Relaxed structures: Fm-3m MgO(100) on I41/amd HfSiO4(110)

6 cells of MgO(100) on 2 of HfSiO4(110), with [011] along [001]; the film is strained by +4.5% and +0.8% in the plane and −1.2% along its normal. The learned potential PET-MAD placed the film on the substrate, for up to three pairs of terminations. DFT then relaxed up to 6 Å on each side of the interface, with the rest of the substrate held and the rest of the film rigid, and the same atoms of each slab alone.

The strained slab of Fm-3m MgO(100) alone (54 Mg and 54 O atoms), relaxed in r2SCAN+rVV10:
108
Lattice="3.2248 5.0152 0 -7.7998 5.0152 0 0 0 30.24" pbc="T T F"
O -1.292 0.83 6.818
O -3.892 2.502 6.818
O 0.321 3.338 6.818
O -6.492 4.174 6.818
O -2.279 5.01 6.818
O -4.879 6.681 6.818
Mg -1.786 2.92 6.862
Mg -4.385 4.592 6.862
Mg -0.173 5.428 6.862
Mg -6.985 6.263 6.862
Mg -2.773 7.099 6.862
Mg -5.373 8.771 6.862
Mg -1.292 0.83 8.908
Mg -3.892 2.502 8.908
O -1.786 2.92 8.916
Mg 0.321 3.338 8.908
Mg -6.492 4.174 8.908
O -4.385 4.592 8.916
Mg -2.279 5.01 8.908
O -0.173 5.428 8.916
O -6.985 6.263 8.916
Mg -4.879 6.681 8.908
O -2.773 7.099 8.916
O -5.373 8.771 8.916
O -1.292 0.83 10.982
O -3.892 2.502 10.982
Mg -1.786 2.92 10.983
O 0.321 3.338 10.982
O -6.492 4.174 10.982
Mg -4.385 4.592 10.983
O -2.279 5.01 10.982
Mg -0.173 5.428 10.983
Mg -6.985 6.263 10.983
O -4.879 6.681 10.982
Mg -2.773 7.099 10.983
Mg -5.373 8.771 10.983
Mg -1.292 0.83 13.053
Mg -3.892 2.502 13.053
O -1.786 2.92 13.053
Mg 0.321 3.338 13.053
Mg -6.492 4.174 13.053
O -4.386 4.592 13.053
Mg -2.279 5.01 13.053
O -0.173 5.428 13.053
O -6.985 6.263 13.053
Mg -4.879 6.681 13.053
O -2.773 7.099 13.053
O -5.373 8.771 13.053
O -1.292 0.83 15.12
O -3.892 2.502 15.12
Mg -1.786 2.92 15.12
O 0.321 3.338 15.12
O -6.492 4.174 15.12
Mg -4.386 4.592 15.12
O -2.279 5.01 15.12
Mg -0.173 5.428 15.12
Mg -6.985 6.263 15.12
O -4.879 6.681 15.12
Mg -2.773 7.099 15.12
Mg -5.373 8.771 15.12
Mg -1.292 0.83 17.187
Mg -3.892 2.502 17.187
O -1.786 2.92 17.187
Mg 0.321 3.338 17.187
Mg -6.492 4.174 17.187
O -4.386 4.592 17.187
Mg -2.279 5.01 17.187
O -0.173 5.428 17.187
O -6.985 6.263 17.187
Mg -4.879 6.681 17.187
O -2.773 7.099 17.187
O -5.373 8.771 17.187
O 0.319 3.337 19.242
O -2.28 5.009 19.242
O 1.932 5.845 19.242
O -4.881 6.681 19.242
O -0.668 7.516 19.242
O -3.268 9.188 19.242
Mg -1.788 2.92 19.257
Mg -4.387 4.592 19.257
Mg -0.175 5.428 19.257
Mg -6.987 6.264 19.257
Mg -2.775 7.099 19.257
Mg -5.375 8.771 19.257
Mg -1.291 0.831 21.326
Mg -3.891 2.503 21.326
O -1.787 2.919 21.308
Mg 0.322 3.339 21.326
Mg -6.491 4.175 21.326
O -4.387 4.591 21.308
Mg -2.278 5.011 21.326
O -0.175 5.427 21.308
O -6.987 6.263 21.308
Mg -4.878 6.682 21.326
O -2.775 7.099 21.308
O -5.375 8.771 21.308
O -1.291 0.83 23.407
O -3.891 2.502 23.407
Mg -1.784 2.92 23.385
O 0.321 3.338 23.407
O -6.491 4.174 23.407
Mg -4.384 4.592 23.385
O -2.279 5.009 23.407
Mg -0.172 5.428 23.385
Mg -6.984 6.264 23.385
O -4.879 6.681 23.407
Mg -2.772 7.1 23.385
Mg -5.372 8.771 23.385
